Relaxed structures from a DFT study of Fe on Cu's site at the 1/2⟨110⟩ 60° dislocation in Cu (Fm-3m)

They can include metastable forms and reference structures, such as a clean host or a free molecule. Learned potentials proposed many of the starting structures, and made any amorphous part.

The defect in the dipole's cell (Cu629Fe, net moment 2.7 μB), relaxed in PBEsol with the first 426 atoms held:
630
Lattice="38.3183 0 -0.6299 1.134 24.7042 0.6525 0 0 7.559" pbc="T T T"
Cu 18.339 0.992 -0.262
Cu 37.302 9.267 -0.253
Cu 22.832 0.849 -0.23
Cu 27.319 0.823 -0.156
Cu 19.851 2.97 -0.183
Cu 34.447 11.239 -0.177
Cu 31.819 0.883 -0.057
Cu 24.316 2.868 -0.147
Cu 28.772 2.868 -0.083
Cu 25.798 4.902 -0.086
Cu 21.376 4.965 -0.121
Cu 16.905 5.121 -0.135
Cu 22.924 6.986 -0.073
Cu 27.272 6.958 -0.053
Cu 31.613 7.018 -0.056
Cu 18.603 7.118 -0.092
Cu 35.933 7.139 -0.117
Cu 33.022 9.123 -0.106
Cu 30.176 11.139 -0.064
Cu 31.607 13.244 -0.091
Cu 33.232 2.956 -0.027
Cu 37.722 3.107 0.033
Cu 30.205 4.933 -0.049
Cu 34.618 5.036 -0.019
Cu 24.434 9.028 -0.037
Cu 28.729 9.04 -0.048
Cu 20.152 9.137 -0.045
Cu 25.911 11.092 -0.016
Cu 21.645 11.161 -0.004
Cu 23.115 13.19 0.03
Cu 27.36 13.18 -0.005
Cu 28.777 15.287 0.007
Cu 30.151 17.4 0.036
Cu 24.568 15.238 0.063
Cu 20.353 15.375 0.083
Cu 25.974 17.339 0.115
Cu 21.868 17.389 0.132
Cu 24.024 19.441 0.17
Cu 28.649 19.459 0.201
Cu 1.882 7.311 0.271
Cu 25.514 21.459 0.269
Cu 22.476 23.546 0.329
Cu 30.078 21.494 0.379
Cu 26.986 23.493 0.387
Cu 31.522 23.528 0.525
Cu 0.779 5.183 0.729
Cu 3.948 3.23 0.837
Cu 20.588 0.906 1.011
Cu 16.083 1.089 0.986
Cu 11.574 1.232 0.953
Cu 8.514 3.272 1.002
Cu 5.376 5.264 1.049
Cu 25.073 0.823 1.06
Cu 22.087 2.905 1.091
Cu 26.544 2.857 1.143
Cu 17.604 3.058 1.067
Cu 13.071 3.241 1.051
Cu 19.151 5.034 1.129
Cu 14.624 5.216 1.125
Cu 9.965 5.306 1.124
Cu 38.073 7.225 1.056
Cu 35.164 9.186 1.094
Cu 33.741 13.292 1.095
Cu 29.57 0.842 1.157
Cu 34.068 0.947 1.237
Cu 31.001 2.902 1.207
Cu 23.59 4.921 1.154
Cu 28.002 4.907 1.194
Cu 32.408 4.977 1.225
Cu 20.756 7.04 1.176
Cu 25.098 6.959 1.198
Cu 29.444 6.98 1.209
Cu 33.777 7.071 1.185
Cu 16.478 7.215 1.163
Cu 8.213 7.37 1.197
Cu 12.332 7.409 1.169
Cu 26.582 9.021 1.222
Cu 22.288 9.067 1.22
Cu 30.876 9.075 1.191
Cu 18.027 9.23 1.212
Cu 13.807 9.441 1.219
Cu 28.043 11.108 1.226
Cu 32.311 11.181 1.15
Cu 29.481 13.21 1.22
Cu 30.89 15.311 1.211
Cu 32.265 17.403 1.168
Cu 35.471 3.026 1.258
Cu 36.843 5.107 1.274
Cu 23.778 11.107 1.253
Cu 19.519 11.247 1.256
Cu 15.279 11.455 1.26
Cu 25.239 13.164 1.277
Cu 20.992 13.262 1.296
Cu 16.753 13.47 1.3
Cu 22.46 15.28 1.336
Cu 26.672 15.254 1.301
Cu 18.243 15.485 1.344
Cu 4.005 7.338 1.35
Cu 23.921 17.324 1.386
Cu 28.05 17.378 1.352
Cu 19.789 17.499 1.393
Cu 15.524 17.684 1.382
Cu 26.353 19.438 1.435
Cu 21.692 19.502 1.432
Cu 17.148 19.687 1.429
Cu 30.935 19.482 1.532
Cu 23.237 21.484 1.509
Cu 18.7 21.659 1.49
Cu 14.21 21.822 1.469
Cu 15.713 23.815 1.548
Cu 27.796 21.473 1.567
Cu 24.729 23.501 1.611
Cu 20.22 23.628 1.573
Cu 32.362 21.517 1.75
Cu 29.252 23.505 1.707
Cu 33.785 23.576 1.852
Cu 1.669 3.186 1.986
Cu 13.827 1.177 2.232
Cu 6.231 3.251 2.2
Cu 3.078 5.236 2.17
Cu 22.832 0.849 2.29
Cu 18.339 0.992 2.257
Cu 19.851 2.97 2.336
Cu 15.343 3.156 2.32
Cu 10.794 3.279 2.294
Cu 37.302 9.267 2.267
Cu 34.447 11.239 2.343
Cu 27.319 0.823 2.363
Cu 24.316 2.868 2.373
Cu 28.772 2.868 2.437
Cu 25.798 4.902 2.434
Cu 21.376 4.965 2.399
Cu 16.905 5.121 2.384
Cu 7.662 5.286 2.365
Cu 12.299 5.29 2.387
Cu 22.924 6.986 2.447
Cu 18.603 7.118 2.427
Cu 35.933 7.139 2.403
Cu 14.389 7.326 2.424
Cu 10.282 7.41 2.438
Cu 33.022 9.123 2.414
Cu 31.607 13.244 2.429
Cu 33.018 15.344 2.383
Cu 31.819 0.883 2.463
Cu 33.232 2.956 2.492
Cu 30.205 4.933 2.47
Cu 34.618 5.036 2.501
Cu 27.272 6.958 2.466
Cu 31.613 7.018 2.463
Cu 6.117 7.343 2.503
Cu 24.434 9.028 2.483
Cu 28.729 9.04 2.472
Cu 20.152 9.137 2.475
Cu 15.915 9.339 2.473
Cu 11.7 9.499 2.49
Cu 25.911 11.092 2.504
Cu 30.176 11.139 2.456
Cu 21.645 11.161 2.515
Cu 17.398 11.351 2.517
Cu 13.156 11.537 2.525
Cu 23.115 13.19 2.549
Cu 27.36 13.18 2.514
Cu 28.777 15.287 2.526
Cu 37.722 3.107 2.552
Cu 18.872 13.364 2.558
Cu 14.627 13.561 2.56
Cu 24.568 15.238 2.583
Cu 20.353 15.375 2.603
Cu 16.121 15.583 2.602
Cu 25.974 17.339 2.635
Cu 30.151 17.4 2.555
Cu 21.868 17.389 2.652
Cu 17.672 17.601 2.65
Cu 24.025 19.441 2.689
Cu 28.649 19.459 2.72
Cu 19.401 19.596 2.692
Cu 14.919 19.76 2.68
Cu 16.449 21.751 2.742
Cu 1.882 7.311 2.79
Cu 25.514 21.459 2.788
Cu 20.964 21.561 2.758
Cu 22.476 23.546 2.849
Cu 17.964 23.725 2.821
Cu 13.468 23.881 2.791
Cu 30.078 21.494 2.898
Cu 26.986 23.493 2.907
Cu 31.522 23.528 3.045
Cu 0.779 5.183 3.249
Cu 3.948 3.23 3.357
Cu 20.588 0.906 3.531
Cu 16.083 1.089 3.505
Cu 11.574 1.232 3.472
Cu 8.514 3.272 3.521
Cu 25.073 0.823 3.579
Cu 22.087 2.905 3.61
Cu 17.604 3.058 3.587
Cu 13.071 3.241 3.571
Cu 19.151 5.034 3.649
Cu 14.624 5.216 3.644
Cu 5.376 5.264 3.569
Cu 9.965 5.306 3.644
Cu 38.073 7.225 3.576
Cu 35.164 9.186 3.614
Cu 33.741 13.292 3.615
Cu 29.57 0.842 3.676
Cu 26.544 2.857 3.662
Cu 31.001 2.902 3.727
Cu 23.59 4.921 3.674
Cu 28.002 4.907 3.713
Cu 32.408 4.977 3.744
Cu 20.756 7.04 3.696
Cu 25.098 6.959 3.718
Cu 29.444 6.98 3.729
Cu 33.777 7.071 3.705
Cu 16.478 7.215 3.683
Cu 8.213 7.37 3.717
Cu 12.332 7.409 3.689
Cu 26.582 9.021 3.741
Cu 22.288 9.067 3.739
Cu 30.876 9.075 3.711
Cu 18.027 9.23 3.732
Cu 13.807 9.441 3.739
Cu 28.043 11.108 3.746
Cu 32.311 11.181 3.669
Cu 29.481 13.21 3.74
Cu 30.89 15.311 3.731
Cu 32.265 17.403 3.688
Cu 34.068 0.947 3.757
Cu 35.471 3.026 3.777
Cu 36.843 5.107 3.793
Cu 23.778 11.107 3.772
Cu 19.519 11.247 3.776
Cu 15.279 11.455 3.779
Cu 25.239 13.164 3.796
Cu 20.992 13.262 3.816
Cu 16.753 13.47 3.819
Cu 26.672 15.254 3.821
Cu 4.005 7.338 3.87
Cu 22.46 15.28 3.855
Cu 18.243 15.485 3.864
Cu 23.921 17.324 3.905
Cu 28.05 17.378 3.872
Cu 19.789 17.499 3.913
Cu 15.524 17.684 3.902
Cu 17.148 19.687 3.948
Cu 26.353 19.438 3.955
Cu 21.692 19.502 3.951
Cu 23.237 21.484 4.028
Cu 18.7 21.659 4.01
Cu 14.21 21.822 3.989
Cu 30.935 19.482 4.052
Cu 27.796 21.473 4.087
Cu 24.729 23.501 4.13
Cu 20.22 23.628 4.093
Cu 15.713 23.815 4.068
Cu 29.252 23.505 4.226
Cu 32.362 21.517 4.27
Cu 33.785 23.576 4.372
Cu 1.669 3.186 4.505
Cu 6.231 3.251 4.719
Cu 3.078 5.236 4.69
Cu 22.832 0.849 4.81
Cu 18.339 0.992 4.777
Cu 13.827 1.177 4.751
Cu 15.343 3.156 4.84
Cu 10.794 3.279 4.814
Cu 37.302 9.267 4.786
Cu 27.319 0.823 4.883
Cu 24.316 2.868 4.892
Cu 19.851 2.97 4.856
Cu 21.376 4.965 4.919
Cu 16.905 5.121 4.904
Cu 7.662 5.286 4.885
Cu 12.299 5.29 4.907
Cu 18.603 7.118 4.947
Cu 35.933 7.139 4.922
Cu 14.389 7.326 4.943
Cu 33.022 9.123 4.934
Cu 34.447 11.239 4.862
Cu 31.607 13.244 4.948
Cu 33.018 15.344 4.902
Cu 31.819 0.883 4.982
Cu 28.772 2.868 4.956
Cu 33.232 2.956 5.012
Cu 25.798 4.902 4.953
Cu 30.205 4.933 4.99
Cu 34.618 5.036 5.02
Cu 22.924 6.986 4.966
Cu 27.272 6.958 4.986
Cu 31.613 7.018 4.983
Cu 6.117 7.343 5.022
Cu 10.282 7.41 4.958
Cu 24.434 9.028 5.003
Cu 28.729 9.04 4.992
Cu 20.152 9.137 4.994
Cu 15.915 9.339 4.992
Cu 11.7 9.499 5.01
Cu 25.911 11.092 5.023
Cu 30.176 11.139 4.975
Cu 21.645 11.161 5.035
Cu 17.398 11.351 5.037
Cu 13.156 11.537 5.045
Cu 27.36 13.18 5.034
Cu 28.777 15.287 5.046
Cu 37.722 3.107 5.072
Cu 23.115 13.19 5.069
Cu 18.872 13.364 5.078
Cu 14.627 13.561 5.08
Cu 24.568 15.238 5.102
Cu 20.353 15.375 5.122
Cu 16.121 15.583 5.122
Cu 30.151 17.4 5.075
Cu 25.974 17.339 5.155
Cu 21.868 17.389 5.172
Cu 17.672 17.601 5.17
Cu 24.024 19.441 5.209
Cu 28.649 19.459 5.24
Cu 19.401 19.596 5.211
Cu 14.919 19.76 5.199
Cu 1.882 7.311 5.31
Cu 25.514 21.459 5.308
Cu 20.964 21.561 5.278
Cu 16.449 21.751 5.262
Cu 17.964 23.725 5.341
Cu 13.468 23.881 5.311
Cu 30.078 21.494 5.418
Cu 22.476 23.546 5.368
Cu 26.986 23.493 5.427
Cu 31.522 23.528 5.564
Cu 0.779 5.183 5.768
Cu 3.948 3.23 5.877
Cu 16.083 1.089 6.025
Cu 11.574 1.232 5.992
Cu 8.514 3.272 6.041
Cu 25.073 0.823 6.099
Cu 20.588 0.906 6.05
Cu 22.087 2.905 6.13
Cu 17.604 3.058 6.107
Cu 13.071 3.241 6.09
Cu 5.376 5.264 6.088
Cu 38.073 7.225 6.096
Cu 35.164 9.186 6.133
Cu 33.741 13.292 6.134
Cu 29.57 0.842 6.196
Cu 26.544 2.857 6.182
Cu 31.001 2.902 6.247
Cu 23.59 4.921 6.194
Cu 28.002 4.907 6.233
Cu 19.151 5.034 6.168
Cu 14.624 5.216 6.164
Cu 9.965 5.306 6.164
Cu 20.756 7.04 6.215
Cu 25.098 6.959 6.237
Cu 29.444 6.98 6.249
Cu 33.777 7.071 6.224
Cu 16.478 7.215 6.202
Cu 8.213 7.37 6.236
Cu 12.332 7.409 6.209
Cu 30.876 9.075 6.231
Cu 32.311 11.181 6.189
Cu 32.265 17.403 6.207
Cu 34.068 0.947 6.277
Cu 35.471 3.026 6.297
Cu 32.408 4.977 6.264
Cu 36.843 5.107 6.313
Cu 26.582 9.021 6.261
Cu 22.288 9.067 6.259
Cu 18.027 9.23 6.251
Cu 13.807 9.441 6.258
Cu 23.778 11.107 6.292
Cu 28.043 11.108 6.265
Cu 19.519 11.247 6.296
Cu 15.279 11.455 6.299
Cu 25.239 13.164 6.316
Cu 29.481 13.21 6.259
Cu 20.992 13.262 6.335
Cu 16.753 13.47 6.339
Cu 26.672 15.254 6.34
Cu 30.89 15.311 6.251
Cu 4.005 7.338 6.389
Cu 22.46 15.28 6.375
Cu 18.243 15.485 6.384
Cu 23.921 17.324 6.425
Cu 28.05 17.378 6.392
Cu 19.789 17.499 6.433
Cu 15.524 17.684 6.422
Cu 26.353 19.438 6.475
Cu 21.692 19.502 6.471
Cu 17.148 19.687 6.468
Cu 23.237 21.484 6.548
Cu 18.7 21.659 6.53
Cu 14.21 21.822 6.509
Cu 30.935 19.482 6.572
Cu 27.796 21.473 6.606
Cu 24.729 23.501 6.65
Cu 20.22 23.628 6.614
Cu 15.713 23.815 6.588
Cu 29.252 23.505 6.746
Cu 32.362 21.517 6.789
Cu 33.785 23.576 6.892
Cu 1.669 3.186 7.025
Cu 6.231 3.251 7.239
Cu 3.078 5.236 7.209
Cu 13.827 1.177 7.271
Cu 10.794 3.279 7.334
Cu 15.343 3.156 7.359
Cu 7.662 5.286 7.405
Cu 12.299 5.29 7.426
Cu 33.018 15.344 7.422
Cu 6.117 7.343 7.542
Cu 14.389 7.326 7.463
Cu 10.282 7.41 7.478
Cu 15.915 9.339 7.512
Cu 11.7 9.499 7.53
Cu 17.398 11.351 7.556
Cu 13.156 11.537 7.565
Cu 18.872 13.364 7.599
Cu 14.627 13.561 7.599
Cu 16.121 15.583 7.641
Cu 17.672 17.601 7.689
Cu 19.401 19.596 7.732
Cu 14.919 19.76 7.72
Cu 20.964 21.561 7.798
Cu 16.449 21.751 7.781
Cu 13.468 23.881 7.83
Cu 17.964 23.725 7.86
Cu 36.321 1.027 0.007
Cu 33.239 19.515 0.436
Cu 34.638 21.572 0.59
Cu 36.044 23.65 0.636
Cu 2.518 1.179 0.718
Cu 37.773 19.651 0.663
Cu 39.147 21.733 0.675
Cu 36.52 17.537 0.843
Cu 7.054 1.238 0.867
Cu 38.011 13.446 0.907
Cu 36.582 11.314 0.997
Cu 35.155 15.407 1.003
Cu 9.595 9.493 1.25
Cu 5.38 9.434 1.329
Cu 6.79 11.538 1.327
Cu 11.031 11.575 1.277
Cu 8.23 13.638 1.326
Cu 12.496 13.624 1.303
Cu 9.696 15.72 1.334
Cu 13.987 15.659 1.338
Cu 6.839 17.767 1.347
Cu 3.883 19.774 1.335
Cu 2.234 23.81 1.326
Cu 2.534 11.462 1.441
Cu 3.964 13.57 1.394
Cu 1.111 15.571 1.445
Cu 5.401 15.675 1.359
Cu 2.502 17.684 1.364
Cu 11.185 17.778 1.361
Cu 8.288 19.837 1.368
Cu 12.703 19.811 1.406
Cu 5.296 21.849 1.356
Cu 9.752 21.882 1.422
Cu 6.732 23.904 1.413
Cu 1.12 9.351 1.524
Cu 11.226 23.913 1.505
Cu 0.26 1.108 1.93
Cu 35.527 19.575 1.855
Cu 36.9 21.653 1.904
Cu 38.3 23.734 1.926
Cu 38.663 17.619 2.03
Cu 4.784 1.218 2.052
Cu 9.319 1.249 2.18
Cu 38.715 11.395 2.161
Cu 37.29 15.493 2.155
Cu 34.391 17.446 2.241
Cu 35.877 13.363 2.261
Cu 36.321 1.026 2.526
Cu 7.49 9.461 2.541
Cu 4.665 11.504 2.634
Cu 8.911 11.565 2.556
Cu 6.098 13.609 2.612
Cu 10.361 13.649 2.57
Cu 3.255 15.632 2.65
Cu 7.549 15.706 2.601
Cu 11.844 15.706 2.594
Fe 4.667 17.732 2.61
Cu 13.358 17.744 2.632
Cu 9.012 17.784 2.612
Cu 1.673 19.721 2.58
Cu 6.085 19.814 2.61
Cu 10.494 19.837 2.648
Cu 3.066 21.8 2.589
Cu 7.526 21.879 2.648
Cu 4.482 23.87 2.623
Cu 3.256 9.406 2.669
Cu 1.827 13.515 2.715
Cu 11.98 21.866 2.71
Cu 8.984 23.921 2.725
Cu 33.238 19.514 2.955
Cu 34.638 21.571 3.11
Cu 2.519 1.179 3.238
Cu 37.773 19.651 3.183
Cu 39.147 21.733 3.195
Cu 36.044 23.65 3.155
Cu 7.054 1.238 3.387
Cu 38.011 13.447 3.427
Cu 36.52 17.537 3.362
Cu 36.583 11.314 3.517
Cu 35.155 15.407 3.523
Cu 5.38 9.434 3.849
Cu 9.595 9.493 3.77
Cu 6.79 11.538 3.847
Cu 11.032 11.575 3.796
Cu 8.23 13.638 3.845
Cu 12.496 13.624 3.823
Cu 2.234 23.81 3.846
Cu 3.964 13.57 3.913
Cu 5.401 15.675 3.878
Cu 9.696 15.72 3.854
Cu 13.987 15.659 3.858
Cu 2.503 17.684 3.884
Cu 6.839 17.767 3.867
Cu 11.185 17.778 3.881
Cu 3.882 19.774 3.854
Cu 8.289 19.837 3.887
Cu 12.703 19.811 3.926
Cu 5.296 21.849 3.876
Cu 9.752 21.882 3.942
Cu 6.732 23.904 3.933
Cu 1.12 9.351 4.043
Cu 2.534 11.462 3.962
Cu 1.11 15.571 3.965
Cu 11.226 23.913 4.025
Cu 0.26 1.11 4.448
Cu 35.528 19.575 4.375
Cu 36.899 21.653 4.423
Cu 38.3 23.733 4.446
Cu 4.784 1.218 4.572
Cu 38.661 17.62 4.551
Cu 9.318 1.247 4.7
Cu 38.717 11.397 4.681
Cu 37.29 15.494 4.675
Cu 35.877 13.363 4.781
Cu 34.389 17.446 4.76
Cu 36.321 1.027 5.046
Cu 7.491 9.46 5.059
Cu 8.911 11.566 5.076
Cu 6.099 13.606 5.133
Cu 10.362 13.648 5.09
Cu 7.548 15.706 5.121
Cu 11.843 15.706 5.114
Cu 4.669 17.732 5.127
Cu 9.014 17.784 5.133
Cu 1.673 19.72 5.099
Cu 6.085 19.815 5.13
Cu 3.064 21.802 5.111
Cu 4.482 23.869 5.143
Cu 3.256 9.406 5.188
Cu 4.665 11.505 5.153
Cu 1.829 13.519 5.235
Cu 3.254 15.631 5.171
Cu 13.36 17.744 5.151
Cu 10.493 19.836 5.168
Cu 7.523 21.875 5.168
Cu 11.98 21.866 5.229
Cu 8.981 23.918 5.245
Cu 33.24 19.514 5.476
Cu 34.638 21.572 5.629
Cu 37.772 19.652 5.703
Cu 39.147 21.733 5.714
Cu 36.043 23.651 5.675
Cu 2.519 1.178 5.758
Cu 7.054 1.239 5.907
Cu 38.011 13.446 5.946
Cu 36.514 17.538 5.882
Cu 36.582 11.313 6.036
Cu 35.156 15.408 6.043
Cu 9.595 9.493 6.289
Cu 11.032 11.574 6.316
Cu 12.496 13.624 6.342
Cu 5.38 9.434 6.369
Cu 6.792 11.533 6.367
Cu 3.964 13.571 6.433
Cu 8.23 13.639 6.365
Cu 5.401 15.675 6.398
Cu 9.695 15.72 6.373
Cu 13.987 15.659 6.377
Cu 2.503 17.684 6.404
Cu 6.839 17.767 6.387
Cu 11.191 17.778 6.4
Cu 3.882 19.775 6.374
Cu 8.288 19.836 6.407
Cu 12.703 19.811 6.446
Cu 5.295 21.848 6.395
Cu 2.232 23.814 6.365
Cu 2.533 11.462 6.481
Cu 1.111 15.572 6.484
Cu 9.752 21.882 6.461
Cu 6.732 23.905 6.452
Cu 11.227 23.913 6.545
Cu 1.119 9.351 6.563
Cu 35.528 19.575 6.895
Cu 36.899 21.654 6.943
Cu 0.26 1.11 6.97
Cu 38.3 23.734 6.966
Cu 4.784 1.218 7.091
Cu 38.66 17.619 7.067
Cu 9.318 1.248 7.22
Cu 38.717 11.397 7.201
Cu 37.291 15.494 7.195
Cu 35.877 13.363 7.3
Cu 34.389 17.446 7.282
Cu 7.491 9.459 7.581
Cu 8.91 11.567 7.595
Cu 6.099 13.607 7.649
Cu 10.362 13.648 7.609
Cu 7.548 15.706 7.641
Cu 11.843 15.706 7.633
Cu 9.014 17.784 7.649
Cu 1.674 19.72 7.619
Cu 6.085 19.814 7.648
Cu 3.064 21.802 7.627
Cu 3.256 9.406 7.708
Cu 4.665 11.506 7.673
Cu 3.254 15.631 7.689
Cu 4.668 17.732 7.653
Cu 13.36 17.744 7.672
Cu 10.493 19.836 7.687
Cu 7.523 21.875 7.687
Cu 11.98 21.866 7.749
Cu 4.482 23.869 7.663
Cu 1.828 13.519 7.754
Cu 8.982 23.918 7.764

The defect in the perfect supercell (Cu242Fe, net moment 2.5 μB), relaxed in PBEsol with the first 39 atoms held:
243
Lattice="19.6389 0 1.2598 10.9105 18.5157 1.2598 0 0 7.559" pbc="T T T"
Cu 6.546 6.172 1.26
Cu 8.001 8.229 1.26
Cu 7.274 4.115 2.52
Cu 8.728 6.172 2.52
Cu 5.819 8.229 2.52
Cu 10.183 8.229 2.52
Cu 16.002 10.287 2.52
Cu 20.366 10.287 2.52
Cu 17.457 12.344 2.52
Cu 18.912 14.401 2.52
Cu 6.546 6.172 3.78
Cu 8.001 8.229 3.78
Cu 18.184 10.287 3.78
Cu 22.548 10.287 3.78
Cu 19.639 12.344 3.78
Cu 7.274 4.115 5.039
Cu 8.728 6.172 5.039
Cu 5.819 8.229 5.039
Cu 10.183 8.229 5.039
Cu 16.002 10.287 5.039
Cu 20.366 10.287 5.039
Cu 17.457 12.344 5.039
Cu 18.912 14.401 5.039
Cu 6.546 6.172 6.299
Cu 8.001 8.229 6.299
Cu 18.184 10.287 6.299
Cu 22.548 10.287 6.299
Cu 19.639 12.344 6.299
Cu 7.274 4.115 7.559
Cu 8.728 6.172 7.559
Cu 5.819 8.229 7.559
Cu 10.183 8.229 7.559
Cu 16.002 10.287 7.559
Cu 20.366 10.287 7.559
Cu 17.457 12.344 7.559
Cu 18.912 14.401 7.559
Cu 18.184 10.287 8.819
Cu 22.548 10.287 8.819
Cu 19.639 12.344 8.819
Cu 2.184 0 1.262
Cu 6.547 0 1.258
Cu 10.911 0 1.26
Cu 15.276 -0.001 1.259
Cu 19.637 0 1.26
Cu 3.637 2.057 1.259
Cu 8.001 2.057 1.26
Cu 12.366 2.057 1.259
Cu 16.731 2.058 1.26
Cu 5.092 4.114 1.26
Cu 9.456 4.114 1.26
Cu 13.82 4.114 1.26
Cu 10.911 6.172 1.26
Cu 15.274 6.171 1.26
Cu 12.365 8.229 1.26
Cu 9.456 10.286 1.26
Cu 13.82 10.287 1.26
Cu 10.911 12.345 1.26
Cu 12.365 14.402 1.261
Cu 0 0 2.521
Cu 4.369 0 2.52
Cu 8.727 0 2.519
Cu 13.09 0 2.522
Cu 17.457 0 2.516
Cu 1.456 2.056 2.519
Cu 5.818 2.057 2.52
Cu 10.184 2.057 2.52
Cu 14.548 2.057 2.519
Cu 18.912 2.057 2.521
Cu 2.91 4.114 2.519
Cu 11.638 4.114 2.519
Cu 16.001 4.117 2.522
Cu 20.366 4.114 2.52
Cu 4.364 6.172 2.52
Cu 13.092 6.171 2.52
Cu 17.456 6.173 2.52
Cu 21.821 6.172 2.52
Cu 14.547 8.23 2.519
Cu 18.912 8.23 2.52
Cu 23.276 8.229 2.52
Cu 7.274 10.286 2.52
Cu 11.638 10.286 2.519
Cu 24.73 10.287 2.52
Cu 8.729 12.344 2.52
Cu 13.093 12.345 2.52
Cu 21.821 12.345 2.52
Cu 26.185 12.344 2.52
Cu 10.185 14.399 2.523
Cu 14.547 14.402 2.52
Cu 23.276 14.402 2.52
Cu 27.64 14.4 2.521
Cu 11.638 16.459 2.52
Cu 16.002 16.459 2.521
Cu 20.366 16.459 2.52
Cu 24.731 16.459 2.52
Cu 29.093 16.457 2.521
Cu 2.185 0 3.778
Cu 6.548 0 3.78
Cu 10.906 0 3.78
Cu 15.275 0 3.779
Cu 3.636 2.057 3.78
Cu 8.002 2.057 3.779
Cu 12.367 2.056 3.78
Cu 16.73 2.057 3.779
Cu 5.092 4.114 3.779
Cu 9.455 4.115 3.779
Cu 13.82 4.114 3.779
Cu 18.183 4.115 3.78
Cu 10.91 6.172 3.78
Cu 15.273 6.175 3.779
Cu 19.639 6.173 3.78
Cu 12.365 8.229 3.779
Cu 16.729 8.23 3.78
Cu 21.094 8.23 3.78
Cu 9.456 10.286 3.78
Cu 13.82 10.287 3.78
Cu 10.912 12.341 3.78
Cu 15.275 12.345 3.78
Cu 24.003 12.345 3.78
Cu 12.365 14.402 3.78
Cu 16.73 14.401 3.78
Cu 21.093 14.402 3.78
Cu 25.458 14.403 3.78
Cu 13.819 16.459 3.78
Cu 18.184 16.459 3.78
Cu 22.549 16.459 3.779
Cu 26.913 16.459 3.782
Cu 4.364 0 5.04
Cu 8.728 0 5.041
Cu 13.091 0 5.038
Cu 17.456 0 5.043
Cu 1.454 2.057 5.039
Cu 5.82 2.057 5.039
Cu 10.183 2.057 5.039
Cu 14.548 2.056 5.039
Cu 18.912 2.057 5.037
Cu 2.91 4.114 5.039
Cu 11.638 4.114 5.039
Cu 16.001 4.117 5.037
Cu 20.366 4.113 5.039
Cu 4.364 6.171 5.039
Cu 13.092 6.171 5.039
Cu 17.456 6.172 5.039
Cu 21.82 6.171 5.039
Cu 14.547 8.23 5.04
Cu 18.911 8.229 5.04
Cu 23.275 8.228 5.039
Cu 7.274 10.287 5.04
Cu 11.638 10.286 5.04
Cu 24.73 10.286 5.039
Cu 8.729 12.344 5.04
Cu 13.093 12.345 5.039
Cu 21.821 12.344 5.04
Cu 26.185 12.343 5.039
Cu 10.184 14.399 5.038
Cu 14.548 14.402 5.04
Cu 23.276 14.402 5.04
Cu 27.641 14.401 5.04
Cu 11.638 16.459 5.04
Cu 16.001 16.459 5.04
Cu 20.367 16.459 5.04
Cu 24.73 16.46 5.04
Cu 29.095 16.459 5.04
Cu 2.181 0 6.3
Cu 6.545 0 6.3
Cu 10.912 0 6.299
Cu 15.277 0 6.299
Cu 19.638 0.001 6.3
Cu 3.638 2.057 6.299
Cu 8.001 2.057 6.299
Cu 12.366 2.057 6.299
Cu 16.732 2.059 6.298
Cu 5.092 4.114 6.299
Cu 9.456 4.114 6.299
Cu 13.82 4.114 6.299
Cu 18.185 4.116 6.298
Cu 10.91 6.171 6.299
Cu 15.275 6.171 6.299
Cu 19.639 6.172 6.299
Cu 12.365 8.229 6.299
Cu 16.729 8.23 6.299
Cu 21.093 8.23 6.299
Cu 9.456 10.286 6.299
Cu 13.82 10.287 6.3
Cu 10.911 12.345 6.3
Cu 15.275 12.345 6.299
Cu 24.003 12.344 6.299
Cu 12.365 14.402 6.3
Cu 16.729 14.402 6.3
Cu 21.094 14.402 6.3
Cu 25.459 14.402 6.299
Cu 13.82 16.459 6.3
Cu 18.184 16.459 6.299
Cu 22.548 16.459 6.3
Cu 26.913 16.459 6.299
Cu 4.363 0 7.559
Cu 8.73 0 7.558
Cu 13.094 0 7.559
Fe 17.457 0 7.559
Cu 1.455 2.057 7.559
Cu 5.82 2.057 7.559
Cu 10.183 2.057 7.559
Cu 14.548 2.058 7.559
Cu 18.91 2.058 7.56
Cu 2.909 4.114 7.559
Cu 11.639 4.114 7.559
Cu 16.002 4.115 7.559
Cu 20.368 4.118 7.559
Cu 4.364 6.172 7.559
Cu 13.092 6.172 7.559
Cu 17.457 6.173 7.559
Cu 21.823 6.175 7.559
Cu 14.547 8.229 7.559
Cu 18.911 8.23 7.559
Cu 23.277 8.231 7.559
Cu 7.274 10.286 7.559
Cu 11.638 10.287 7.559
Cu 24.731 10.288 7.559
Cu 8.728 12.343 7.559
Cu 13.093 12.344 7.559
Cu 21.821 12.345 7.559
Cu 26.186 12.345 7.559
Cu 10.183 14.401 7.56
Cu 14.547 14.402 7.559
Cu 23.277 14.402 7.559
Cu 27.64 14.4 7.559
Cu 11.638 16.458 7.56
Cu 16.003 16.459 7.559
Cu 20.365 16.459 7.559
Cu 24.731 16.459 7.559
Cu 29.094 16.459 7.559
Cu 18.184 4.116 8.819
Cu 19.638 6.172 8.819
Cu 16.729 8.23 8.819
Cu 21.093 8.229 8.819
Cu 15.275 12.345 8.819
Cu 24.002 12.342 8.819
Cu 16.729 14.402 8.819
Cu 21.094 14.402 8.819
Cu 25.456 14.399 8.82
Cu 13.82 16.459 8.82
Cu 18.184 16.459 8.819
Cu 22.548 16.459 8.819
Cu 26.914 16.458 8.819
